Relaxed crystal structures

CaO (P63/mmc), relaxed in r2SCAN:
{"group": "P6_3/mmc", "cell": {"a": 3.98, "c": 4.769}, "sites": [["Ca", "2c", "1/3", "2/3", 0.25], ["O", "2d", "1/3", "2/3", 0.75]]}

CaO (I4/mcm), relaxed in r2SCAN:
{"group": "I4/mcm", "cell": {"a": 7.889, "c": 4.737}, "sites": [["Ca", "8h", 0.1479, 0.6479, 0], ["O", "8h", 0.3537, 0.8537, 0]]}

CaO (P42/mnm), relaxed in r2SCAN:
{"group": "P4_2/mnm", "cell": {"a": 6.2, "c": 3.811}, "sites": [["Ca", "4f", 0.1841, 0.1841, 0], ["O", "4g", 0.1814, 0.8186, 0]]}

CaO (I-43m), relaxed in r2SCAN:
{"group": "I-43m", "cell": {"a": 7.096}, "sites": [["Ca", "8c", 0.1616, 0.1616, 0.1616], ["O", "8c", 0.8415, 0.8415, 0.8415]]}
